Relaxed surfaces of CdBi2Ir11Sn12Ni2 (P-3m1)

Miller indices refer to the conventional cell with roughly a = 4.0 Å, c = 40.2 Å. A slab's termination, or an adsorbate's site, needn't be the most stable one. Unless it was free, the lattice is the bulk crystal's, which may come from another functional.

A (10-11) slab (8 Bi, 4 Cd, 44 Ir, 8 Ni and 48 Sn atoms), relaxed in r2SCAN with the first 55 atoms held:
112
Lattice="4.0134 0 0 2.0067 40.3265 0 0 0 29.7527" pbc="T T F"
Sn 2.007 15.366 11.632
Ir 4.013 3.013 11.726
Sn 4.013 29.074 11.655
Ir 4.013 5.791 11.966
Sn 2.007 20.91 12.111
Sn 4.013 34.616 12.134
Ir 4.013 8.559 12.206
Ir 4.013 11.353 12.448
Sn 2.007 26.227 12.571
Ni 4.013 13.987 12.675
Bi 2.007 1.427 12.752
Ir 4.013 16.619 12.903
Sn 2.007 31.755 13.05
Ir 4.013 19.414 13.145
Sn 2.007 7.074 13.24
Ir 4.013 22.209 13.387
Bi 2.007 37.402 13.538
Ni 4.013 24.842 13.615
Sn 2.007 12.602 13.719
Ir 4.013 27.475 13.842
Ir 4.013 30.27 14.084
Sn 4.013 4.212 14.156
Sn 2.007 17.919 14.178
Ir 4.013 33.037 14.323
Sn 4.013 9.755 14.635
Ir 4.013 35.816 14.564
Sn 2.007 23.462 14.658
Cd 4.013 39.428 14.876
Sn 4.013 15.067 15.095
Sn 2.007 28.774 15.118
Ir 2.007 2.713 15.189
Ir 2.007 5.492 15.429
Sn 4.013 20.61 15.574
Sn 2.007 34.317 15.597
Ir 2.007 8.259 15.669
Ir 2.007 11.054 15.91
Sn 4.013 25.927 16.034
Ni 2.007 13.687 16.138
Bi 4.013 1.127 16.215
Ir 2.007 16.32 16.366
Sn 4.013 31.455 16.512
Ir 2.007 19.115 16.608
Sn 4.013 6.774 16.703
Ir 2.007 21.91 16.85
Bi 4.013 37.102 17.001
Ni 2.007 24.542 17.077
Sn 4.013 12.302 17.181
Ir 2.007 27.176 17.305
Ir 2.007 29.97 17.547
Sn 2.007 3.913 17.618
Sn 4.013 17.619 17.641
Ir 2.007 32.738 17.786
Ir 2.007 35.516 18.027
Sn 2.007 9.455 18.098
Sn 4.013 23.163 18.121
Sn 4.013 4.52 7.689
Sn 4.013 10.256 7.999
Cd 4.013 39.347 8.282
Ir 2.006 3.041 8.463
Ir 2.006 6.025 8.479
Sn 4.013 15.579 8.465
Ir 2.006 8.697 8.693
Ir 2.006 11.643 8.985
Sn 4.013 21.144 8.97
Bi 4.013 36.293 9.235
Ni 2.006 14.196 9.283
Sn 4.014 26.458 9.409
Bi 4.012 1.437 9.469
Ir 2.006 16.91 9.469
Ir 2.006 19.623 9.719
Sn 4.013 7.315 9.779
Sn 4.014 32.02 9.885
Ir 2.007 22.521 9.96
Ni 2.007 25.078 10.228
Sn 4.013 12.854 10.261
Ir 2.007 27.794 10.407
Cd 2.006 38.847 10.561
Sn 2.007 4.494 10.674
Sn 4.013 18.196 10.739
Ir 2.007 30.51 10.652
Ir 2.007 33.411 10.852
Ir 2.006 36.189 11.039
Sn 2.007 10.01 11.082
Sn 4.014 23.74 11.211
Sn 2.007 14.786 18.542
Ir 4.014 2.312 18.732
Sn 4.013 28.512 18.669
Sn 2.007 20.333 19.013
Sn 4.013 34.012 19.038
Ir 4.013 5.066 19.082
Ir 4.014 7.991 19.092
Ir 4.013 10.725 19.342
Cd 2.007 40.069 19.395
Ni 4.013 13.444 19.525
Sn 2.007 25.669 19.49
Ir 4.014 16.004 19.792
Sn 2.007 6.545 19.937
Ir 4.013 18.903 20.034
Sn 2.007 31.208 19.975
Sn 2.007 12.066 20.341
Ir 4.013 21.616 20.284
Bi 2.007 37.181 20.259
Bi 2.007 2.963 20.502
Ni 4.013 24.331 20.472
Sn 2.007 17.382 20.781
Ir 4.013 26.88 20.769
Ir 4.014 29.828 21.056
Ir 4.014 35.505 21.176
Sn 2.007 22.946 21.288
Ir 4.014 32.507 21.255
Sn 2.007 28.27 21.746
Sn 2.007 34.045 21.982

A (10-10) slab (8 Bi, 4 Cd, 44 Ir, 8 Ni and 48 Sn atoms), relaxed in r2SCAN with the first 42 atoms held:
112
Lattice="4.0134 0 0 0 40.1764 0 0 0 27.2044" pbc="T T F"
Cd 0 0 11.864
Ir 0 3.625 11.864
Ir 0 6.414 11.864
Ir 0 9.192 11.864
Ir 0 11.997 11.864
Ni 0 14.64 11.864
Ir 0 17.283 11.864
Ir 0 20.088 11.864
Ir 0 22.894 11.864
Ni 0 25.536 11.864
Ir 0 28.179 11.864
Ir 0 30.984 11.864
Ir 0 33.762 11.864
Ir 0 36.551 11.864
Bi 2.007 2.134 13.023
Sn 2.007 7.802 13.023
Sn 2.007 13.351 13.023
Sn 2.007 18.687 13.023
Sn 2.007 24.251 13.023
Sn 2.007 29.583 13.023
Sn 2.007 35.146 13.023
Sn 0 5.03 14.181
Sn 0 10.593 14.181
Sn 0 15.925 14.181
Sn 0 21.489 14.181
Sn 0 26.826 14.181
Sn 0 32.375 14.181
Bi 0 38.043 14.181
Cd 2.007 0 15.34
Ir 2.007 3.625 15.34
Ir 2.007 6.414 15.34
Ir 2.007 9.192 15.34
Ir 2.007 11.997 15.34
Ni 2.007 14.64 15.34
Ir 2.007 17.283 15.34
Ir 2.007 20.088 15.34
Ir 2.007 22.894 15.34
Ni 2.007 25.536 15.34
Ir 2.007 28.179 15.34
Ir 2.007 30.984 15.34
Ir 2.007 33.762 15.34
Ir 2.007 36.551 15.34
Bi 0 38.101 7.165
Cd 2.007 0.708 7.419
Sn 0 4.838 7.545
Sn 0 10.518 7.536
Sn 0 15.869 7.52
Sn 0 21.468 7.518
Sn 0 26.819 7.532
Sn 0 32.45 7.522
Ir 2.007 6.342 8.342
Ir 2.007 36.647 8.295
Ir 2.007 3.358 8.38
Ir 2.007 9.031 8.37
Ir 2.007 11.987 8.391
Ir 2.007 17.288 8.399
Ir 2.007 20.001 8.381
Ir 2.007 22.935 8.389
Ir 2.007 28.244 8.404
Ir 2.007 30.978 8.379
Ir 2.007 33.945 8.364
Ni 2.007 14.561 8.467
Ni 2.007 25.507 8.466
Sn 0 35.252 9.55
Bi 0 1.987 9.646
Sn 0 7.728 9.551
Sn 0 13.311 9.557
Sn 0 18.681 9.565
Sn 0 24.239 9.563
Sn 0 29.622 9.558
Sn 2.007 4.981 10.63
Sn 2.007 10.549 10.631
Sn 2.007 21.479 10.631
Sn 2.007 32.417 10.618
Bi 2.007 38.023 10.621
Sn 2.007 15.954 10.691
Sn 2.007 26.872 10.688
Sn 0 13.305 16.517
Sn 0 24.223 16.513
Bi 0 2.153 16.584
Sn 0 7.76 16.587
Sn 0 18.698 16.573
Sn 0 29.627 16.574
Sn 0 35.195 16.574
Sn 2.007 10.555 17.647
Sn 2.007 15.937 17.642
Sn 2.007 21.495 17.639
Sn 2.007 26.866 17.648
Bi 2.007 38.19 17.559
Sn 2.007 4.924 17.655
Sn 2.007 32.448 17.654
Ni 0 14.67 18.739
Ni 0 25.615 18.737
Ir 0 6.231 18.84
Ir 0 9.199 18.826
Ir 0 11.932 18.8
Ir 0 17.241 18.815
Ir 0 20.175 18.824
Ir 0 22.889 18.806
Ir 0 28.19 18.813
Ir 0 31.145 18.835
Ir 0 36.819 18.825
Ir 0 3.529 18.91
Ir 0 33.834 18.863
Sn 2.007 7.727 19.682
Sn 2.007 13.357 19.672
Sn 2.007 18.708 19.686
Sn 2.007 24.307 19.684
Sn 2.007 29.658 19.669
Sn 2.007 35.338 19.659
Cd 0 39.469 19.785
Bi 2.007 2.075 20.039

A (0001) slab (4 Bi, 2 Cd, 22 Ir, 4 Ni and 24 Sn atoms), relaxed in r2SCAN:
56
Lattice="4.0134 0 0 0 6.9515 0 0 0 54.6364" pbc="T T F"
Cd 0 0.174 7.127
Bi 2.007 5.807 9.329
Bi 0 2.305 9.358
Ir 2.007 3.495 10.826
Ir 0 6.933 10.876
Sn 2.007 1.173 12.225
Sn 0 4.623 12.267
Ir 0 0.01 13.64
Ir 2.007 3.466 13.635
Sn 0 2.316 15.046
Sn 2.007 5.795 15.026
Ir 2.007 3.48 16.423
Ir 0 6.945 16.427
Sn 2.007 1.157 17.819
Sn 0 4.634 17.826
Ir 0 -0.001 19.233
Ir 2.007 3.474 19.231
Sn 0 2.315 20.582
Sn 2.007 5.791 20.581
Ni 2.007 3.475 21.87
Ni 0 6.95 21.87
Sn 2.007 1.159 23.157
Sn 0 4.635 23.156
Ir 0 0 24.51
Ir 2.007 3.476 24.509
Sn 0 2.318 25.92
Sn 2.007 5.793 25.921
Ir 0 0.001 27.318
Ir 2.007 3.475 27.319
Sn 2.007 1.158 28.717
Sn 0 4.635 28.716
Ir 0 -0.001 30.127
Ir 2.007 3.476 30.127
Sn 0 2.317 31.479
Sn 2.007 5.792 31.48
Ni 0 0 32.767
Ni 2.007 3.477 32.766
Sn 2.007 1.161 34.055
Sn 0 4.637 34.056
Ir 0 0.002 35.406
Ir 2.007 3.476 35.403
Sn 0 2.319 36.817
Sn 2.007 5.794 36.81
Ir 2.007 3.482 38.209
Ir 0 6.947 38.214
Sn 2.007 1.16 39.59
Sn 0 4.632 39.611
Ir 0 0.01 41.001
Ir 2.007 3.465 40.997
Sn 0 2.303 42.412
Sn 2.007 5.804 42.369
Ir 2.007 3.495 43.76
Ir 0 6.932 43.81
Bi 2.007 1.171 45.279
Bi 0 4.62 45.307
Cd 2.007 3.302 47.51

A (10-12) slab (8 Bi, 4 Cd, 44 Ir, 8 Ni and 48 Sn atoms), relaxed in r2SCAN with the first 76 atoms held:
112
Lattice="4.0134 0 0 0 40.7733 0 0 0 32.1524" pbc="T T F"
Ir 0 2.387 11.557
Sn 2.007 9.45 11.603
Sn 0 17.623 11.842
Ni 2.007 24.57 11.868
Sn 0 31.506 11.892
Ir 0 5.135 12.032
Ir 2.007 27.174 12.318
Bi 2.007 0.72 12.444
Ir 0 7.873 12.506
Sn 2.007 14.704 12.512
Sn 0 23.106 12.79
Ir 2.007 29.938 12.797
Bi 0 37.091 12.858
Ir 0 10.636 12.984
Ir 2.007 32.675 13.27
Sn 2.007 6.305 13.411
Ni 0 13.241 13.435
Sn 2.007 20.187 13.461
Sn 0 28.36 13.699
Ir 2.007 35.423 13.746
Ir 0 15.845 13.885
Sn 0 3.376 14.08
Sn 2.007 11.773 14.357
Ir 0 18.609 14.364
Sn 2.007 25.445 14.371
Cd 2.007 38.996 14.364
Sn 0 33.842 14.648
Ir 0 21.373 14.842
Ir 2.007 1.794 14.982
Sn 0 8.858 15.028
Sn 2.007 17.031 15.267
Ni 0 23.977 15.293
Sn 2.007 30.913 15.317
Ir 2.007 4.543 15.457
Ir 0 26.582 15.743
Bi 0 0.127 15.869
Ir 2.007 7.28 15.931
Sn 0 14.112 15.937
Sn 2.007 22.514 16.215
Ir 0 29.345 16.221
Bi 2.007 36.498 16.283
Ir 2.007 10.044 16.409
Ir 0 32.083 16.695
Sn 0 5.712 16.835
Ni 2.007 12.648 16.86
Sn 0 19.594 16.886
Sn 2.007 27.767 17.124
Ir 0 34.831 17.171
Ir 2.007 15.252 17.31
Sn 2.007 2.784 17.505
Sn 0 11.18 17.782
Ir 2.007 18.016 17.789
Sn 0 24.853 17.796
Cd 0 38.403 17.789
Sn 2.007 33.249 18.073
Ir 2.007 20.781 18.267
Ir 0 1.202 18.407
Sn 2.007 8.265 18.453
Sn 0 16.438 18.691
Ni 2.007 23.385 18.717
Sn 0 30.321 18.742
Ir 0 3.95 18.882
Ir 2.007 25.989 19.168
Bi 2.007 40.308 19.294
Ir 0 6.687 19.356
Sn 2.007 13.519 19.362
Sn 0 21.921 19.64
Ir 2.007 28.753 19.646
Bi 0 35.906 19.708
Ir 0 9.451 19.834
Ir 2.007 31.49 20.12
Sn 2.007 5.12 20.26
Ni 0 12.055 20.285
Sn 2.007 19.002 20.311
Sn 0 27.175 20.549
Ir 2.007 34.238 20.595
Sn 0 4.276 7.675
Ir 2.007 2.736 8.354
Sn 0 9.936 8.507
Ir 2.007 5.698 8.6
Bi 0 1.02 9.102
Ir 2.007 8.343 9.087
Sn 0 15.205 9.371
Ir 2.007 11.23 9.598
Sn 0 6.853 9.995
Ni 2.007 13.753 10.074
Sn 0 20.716 10.347
Ir 2.007 16.437 10.494
Sn 2.007 3.968 10.658
Cd 0 39.343 10.844
Sn 0 12.343 10.945
Ir 2.007 19.135 10.962
Sn 0 25.986 11.172
Ir 2.007 22.002 11.455
Ir 0 14.624 20.698
Sn 2.007 10.639 20.981
Ir 0 17.49 21.19
Sn 2.007 24.282 21.207
Cd 2.007 38.056 21.308
Sn 0 32.657 21.495
Ir 0 20.189 21.658
Sn 2.007 15.909 21.805
Ni 0 22.872 22.078
Sn 2.007 29.772 22.158
Ir 0 25.396 22.555
Sn 2.007 21.421 22.782
Ir 0 28.282 23.066
Bi 2.007 35.606 23.05
Sn 2.007 26.689 23.645
Ir 0 30.927 23.553
Ir 0 33.889 23.799
Sn 2.007 32.35 24.477

A (01-11) slab (8 Bi, 4 Cd, 44 Ir, 8 Ni and 48 Sn atoms), relaxed in r2SCAN with the first 59 atoms held:
112
Lattice="4.0134 0 0 -2.0067 40.3265 0 0 0 30.2519" pbc="T T F"
Cd 2.007 0.3 11.663
Sn 0 13.701 11.667
Sn 2.007 27.225 11.66
Ir 0 37.014 11.976
Sn 0 8.172 12.145
Sn 2.007 21.909 12.12
Ir 0 34.236 12.216
Ir 0 31.468 12.455
Bi 0 2.525 12.634
Sn 2.007 16.365 12.599
Ir 0 28.674 12.697
Ni 0 26.04 12.925
Sn 2.007 11.053 13.059
Ir 0 23.408 13.153
Sn 2.007 35.715 13.251
Ir 0 20.613 13.395
Sn 2.007 5.511 13.538
Ir 0 17.818 13.636
Sn 2.007 30.172 13.73
Ni 0 15.185 13.864
Ir 0 12.552 14.092
Sn 2.007 24.86 14.19
Bi 0 38.7 14.156
Ir 0 9.757 14.334
Ir 0 6.99 14.573
Sn 0 33.053 14.644
Sn 2.007 19.317 14.67
Ir 0 4.211 14.814
Cd 0 0.599 15.126
Sn 2.007 14 15.13
Sn 0 27.525 15.122
Ir 2.007 37.314 15.438
Sn 2.007 8.472 15.608
Sn 0 22.208 15.582
Ir 2.007 34.535 15.679
Ir 2.007 31.767 15.918
Bi 2.007 2.825 16.096
Sn 0 16.665 16.062
Ir 2.007 28.973 16.16
Ni 2.007 26.34 16.388
Sn 0 11.353 16.521
Ir 2.007 23.707 16.616
Sn 0 36.014 16.714
Ir 2.007 20.912 16.857
Sn 0 5.81 17.001
Ir 2.007 18.117 17.099
Sn 0 30.472 17.193
Ni 2.007 15.484 17.327
Ir 2.007 12.851 17.555
Bi 2.007 39 17.618
Sn 0 25.16 17.653
Ir 2.007 10.057 17.796
Ir 2.007 7.289 18.036
Sn 0 19.616 18.132
Sn 2.007 33.353 18.107
Ir 2.007 4.51 18.276
Cd 2.007 0.899 18.589
Sn 0 14.3 18.592
Sn 2.007 27.824 18.585
Bi 0 37.505 6.786
Cd 2.007 39.575 7.83
Sn 0 32.472 7.981
Ir 2.007 36.633 8.386
Sn 0 26.917 8.501
Ir 2.007 34.022 8.713
Sn 0 21.604 8.981
Ir 2.007 31.104 8.995
Ir 2.007 28.4 9.26
Sn 0 16.057 9.424
Ni 2.007 25.694 9.547
Ir 2.007 23.132 9.725
Sn 0 35.427 9.807
Sn 0 10.765 9.903
Ir 2.007 20.238 9.981
Ir 2.007 17.531 10.2
Sn 0 29.879 10.285
Sn 0 5.206 10.354
Ni 2.007 14.838 10.474
Bi 2.007 38.328 10.623
Ir 2.007 12.277 10.666
Sn 0 24.546 10.746
Ir 2.007 9.384 10.889
Ir 2.007 6.701 11.118
Sn 2.007 32.749 11.1
Sn 0 19.005 11.235
Ir 2.007 3.841 11.38
Ir 0 37.69 18.877
Sn 2.007 22.519 19.017
Ir 0 34.829 19.135
Sn 0 8.786 19.154
Ir 0 32.141 19.36
Sn 2.007 16.977 19.505
Bi 0 3.095 19.631
Ir 0 29.248 19.587
Ni 0 26.687 19.777
Sn 2.007 36.323 19.899
Sn 2.007 11.639 19.97
Ir 0 23.995 20.051
Ir 0 21.287 20.271
Sn 2.007 30.76 20.347
Sn 2.007 6.135 20.429
Ir 0 18.391 20.526
Ni 0 15.829 20.705
Sn 2.007 25.468 20.83
Ir 0 13.124 20.988
Ir 0 10.423 21.273
Sn 2.007 19.919 21.268
Ir 0 7.508 21.526
Ir 0 4.814 21.741
Sn 2.007 14.605 21.754
Sn 2.007 9.05 22.287
Bi 2.007 3.987 23.205

A (01-12) slab (8 Bi, 4 Cd, 44 Ir, 8 Ni and 48 Sn atoms), relaxed in r2SCAN with the first 80 atoms held:
112
Lattice="4.0134 0 0 0 40.7733 0 0 0 33.1399" pbc="T T F"
Sn 2.007 32.888 11.621
Sn 0 10.833 11.91
Ir 2.007 17.622 11.911
Sn 0 24.686 11.865
Ir 0 37.201 12.051
Ni 2.007 15.018 12.362
Ir 0 34.453 12.526
Sn 2.007 27.421 12.567
Ir 2.007 12.414 12.812
Sn 0 19.204 12.813
Sn 0 5.351 12.858
Ir 0 31.716 13
Ir 2.007 9.65 13.29
Sn 2.007 36.015 13.432
Sn 2.007 22.162 13.477
Ir 0 28.952 13.478
Sn 0 13.945 13.723
Ir 2.007 6.913 13.764
Ni 0 26.348 13.929
Bi 0 39.066 14.08
Ir 2.007 4.165 14.239
Sn 2.007 16.679 14.426
Ir 0 23.744 14.379
Sn 2.007 30.533 14.38
Sn 0 8.477 14.669
Cd 2.007 0.593 14.858
Ir 0 20.979 14.858
Sn 0 33.481 15.046
Sn 2.007 11.426 15.335
Ir 0 18.215 15.336
Sn 2.007 25.279 15.289
Ir 2.007 37.794 15.476
Bi 0 2.893 15.635
Ni 0 15.611 15.786
Sn 0 28.013 15.992
Ir 2.007 35.046 15.951
Ir 0 13.007 16.237
Sn 2.007 19.796 16.238
Sn 2.007 5.944 16.283
Ir 2.007 32.308 16.425
Ir 0 10.243 16.715
Sn 0 22.755 16.902
Ir 2.007 29.544 16.903
Sn 0 36.607 16.857
Sn 2.007 14.538 17.148
Ir 0 7.506 17.189
Ni 2.007 26.94 17.354
Bi 2.007 39.659 17.505
Ir 0 4.757 17.664
Ir 2.007 24.336 17.804
Sn 0 31.125 17.805
Sn 0 17.272 17.851
Sn 2.007 9.07 18.094
Cd 0 1.185 18.282
Ir 2.007 21.572 18.282
Sn 2.007 34.074 18.471
Sn 0 25.872 18.714
Sn 0 12.018 18.76
Ir 2.007 18.808 18.761
Ir 0 38.386 18.9
Bi 2.007 3.485 19.06
Ni 2.007 16.204 19.211
Sn 2.007 28.606 19.417
Ir 0 35.638 19.376
Sn 0 6.537 19.708
Ir 2.007 13.599 19.662
Sn 0 20.389 19.663
Ir 0 32.901 19.85
Ir 2.007 10.836 20.14
Sn 2.007 23.347 20.327
Ir 0 30.137 20.328
Sn 2.007 37.2 20.282
Ir 2.007 8.098 20.614
Sn 0 15.131 20.573
Ni 0 27.533 20.778
Ir 2.007 5.35 21.089
Ir 0 24.929 21.229
Sn 2.007 31.718 21.23
Sn 2.007 17.865 21.275
Sn 0 9.663 21.519
Bi 0 35.367 7.016
Cd 2.007 38.78 7.195
Sn 0 32.201 8.433
Ir 2.007 36.515 8.566
Cd 0 40.321 8.733
Ir 2.007 33.844 8.919
Sn 0 26.841 9.431
Ir 2.007 31.059 9.65
Ir 2.007 28.379 10.072
Sn 0 35.401 10.081
Sn 0 21.602 10.364
Ni 2.007 25.718 10.585
Bi 2.007 38.432 10.617
Ir 2.007 23.179 10.987
Sn 0 29.923 10.994
Sn 0 16.109 11.234
Ir 2.007 20.324 11.475
Ir 0 22.225 21.664
Sn 2.007 26.443 21.903
Bi 0 3.644 22.101
Sn 2.007 12.597 22.162
Ir 0 19.366 22.154
Ni 0 16.822 22.558
Sn 2.007 20.946 22.774
Sn 2.007 7.185 23.077
Ir 0 14.147 23.058
Ir 0 11.458 23.534
Sn 2.007 15.685 23.702
Ir 0 5.608 23.896
Ir 0 8.596 23.996
Sn 2.007 10.188 24.656
Bi 2.007 4.93 25.458
